Relaxed structures: Sr2Au10AlGa

A uniaxial stress strained Sr2Au10AlGa along [001]. Positive strain is tensile. The atoms and the rest of the lattice relaxed, so that the only stress is the imposed one.

Sr2Au10AlGa (P-4m2), unstable to distortion according to a learned potential, relaxed in r2SCAN (VASP):
{"group": "P-4m2", "cell": {"a": 7.205, "c": 5.327}, "sites": [["Al", "1d", 0, 0, 0.5], ["Au", "1a", 0, 0, 0], ["Au", "1c", 0.5, 0.5, 0.5], ["Au", "8l", 0.194, 0.3035, 0.747], ["Ga", "1b", 0.5, 0.5, 0], ["Sr", "2g", 0, 0.5, 0.2474]]}

Sr2Au10AlGa (P-4m2), -1% uniaxial strain along [001], relaxed in r2SCAN (VASP):
{"group": "P-4m2", "cell": {"a": 7.229, "c": 5.273}, "sites": [["Al", "1d", 0, 0, 0.5], ["Au", "1a", 0, 0, 0], ["Au", "1c", 0.5, 0.5, 0.5], ["Au", "8l", 0.1936, 0.304, 0.7473], ["Ga", "1b", 0.5, 0.5, 0], ["Sr", "2g", 0, 0.5, 0.2477]]}

Sr2Au10AlGa (P-4m2), -1% uniaxial strain along [001], relaxed in PBEsol (VASP):
{"group": "P-4m2", "cell": {"a": 7.152, "c": 5.231}, "sites": [["Al", "1d", 0, 0, 0.5], ["Au", "1a", 0, 0, 0], ["Au", "1c", 0.5, 0.5, 0.5], ["Au", "8l", 0.1941, 0.3038, 0.7478], ["Ga", "1b", 0.5, 0.5, 0], ["Sr", "2g", 0, 0.5, 0.248]]}

Sr2Au10AlGa (P-4m2), -2% uniaxial strain along [001], relaxed in r2SCAN (VASP):
{"group": "P-4m2", "cell": {"a": 7.255, "c": 5.22}, "sites": [["Al", "1d", 0, 0, 0.5], ["Au", "1a", 0, 0, 0], ["Au", "1c", 0.5, 0.5, 0.5], ["Au", "8l", 0.193, 0.3045, 0.7475], ["Ga", "1b", 0.5, 0.5, 0], ["Sr", "2g", 0, 0.5, 0.248]]}

Sr2Au10AlGa (P-4m2), -2% uniaxial strain along [001], relaxed in PBEsol (VASP):
{"group": "P-4m2", "cell": {"a": 7.176, "c": 5.178}, "sites": [["Al", "1d", 0, 0, 0.5], ["Au", "1a", 0, 0, 0], ["Au", "1c", 0.5, 0.5, 0.5], ["Au", "8l", 0.1936, 0.3043, 0.7479], ["Ga", "1b", 0.5, 0.5, 0], ["Sr", "2g", 0, 0.5, 0.2483]]}

Sr2Au10AlGa (P-4m2), -3% uniaxial strain along [001], relaxed in r2SCAN (VASP):
{"group": "P-4m2", "cell": {"a": 7.281, "c": 5.167}, "sites": [["Al", "1d", 0, 0, 0.5], ["Au", "1a", 0, 0, 0], ["Au", "1c", 0.5, 0.5, 0.5], ["Au", "8l", 0.1925, 0.305, 0.7476], ["Ga", "1b", 0.5, 0.5, 0], ["Sr", "2g", 0, 0.5, 0.2482]]}

Sr2Au10AlGa (P-4m2), -3% uniaxial strain along [001], relaxed in PBEsol (VASP):
{"group": "P-4m2", "cell": {"a": 7.202, "c": 5.126}, "sites": [["Al", "1d", 0, 0, 0.5], ["Au", "1a", 0, 0, 0], ["Au", "1c", 0.5, 0.5, 0.5], ["Au", "8l", 0.193, 0.3049, 0.7481], ["Ga", "1b", 0.5, 0.5, 0], ["Sr", "2g", 0, 0.5, 0.2485]]}

Sr2Au10AlGa (P-4m2), -3% uniaxial strain along [001], other dimensions held, relaxed in r2SCAN (VASP):
{"group": "P-4m2", "cell": {"a": 7.205, "c": 5.167}, "sites": [["Al", "1d", 0, 0, 0.5], ["Au", "1a", 0, 0, 0], ["Au", "1c", 0.5, 0.5, 0.5], ["Au", "8l", 0.1933, 0.3045, 0.7479], ["Ga", "1b", 0.5, 0.5, 0], ["Sr", "2g", 0, 0.5, 0.2483]]}

Sr2Au10AlGa (P-4m2), -3% uniaxial strain along [001], other dimensions held, relaxed in PBEsol (VASP):
{"group": "P-4m2", "cell": {"a": 7.129, "c": 5.126}, "sites": [["Al", "1d", 0, 0, 0.5], ["Au", "1a", 0, 0, 0], ["Au", "1c", 0.5, 0.5, 0.5], ["Au", "8l", 0.1937, 0.3044, 0.7482], ["Ga", "1b", 0.5, 0.5, 0], ["Sr", "2g", 0, 0.5, 0.2485]]}
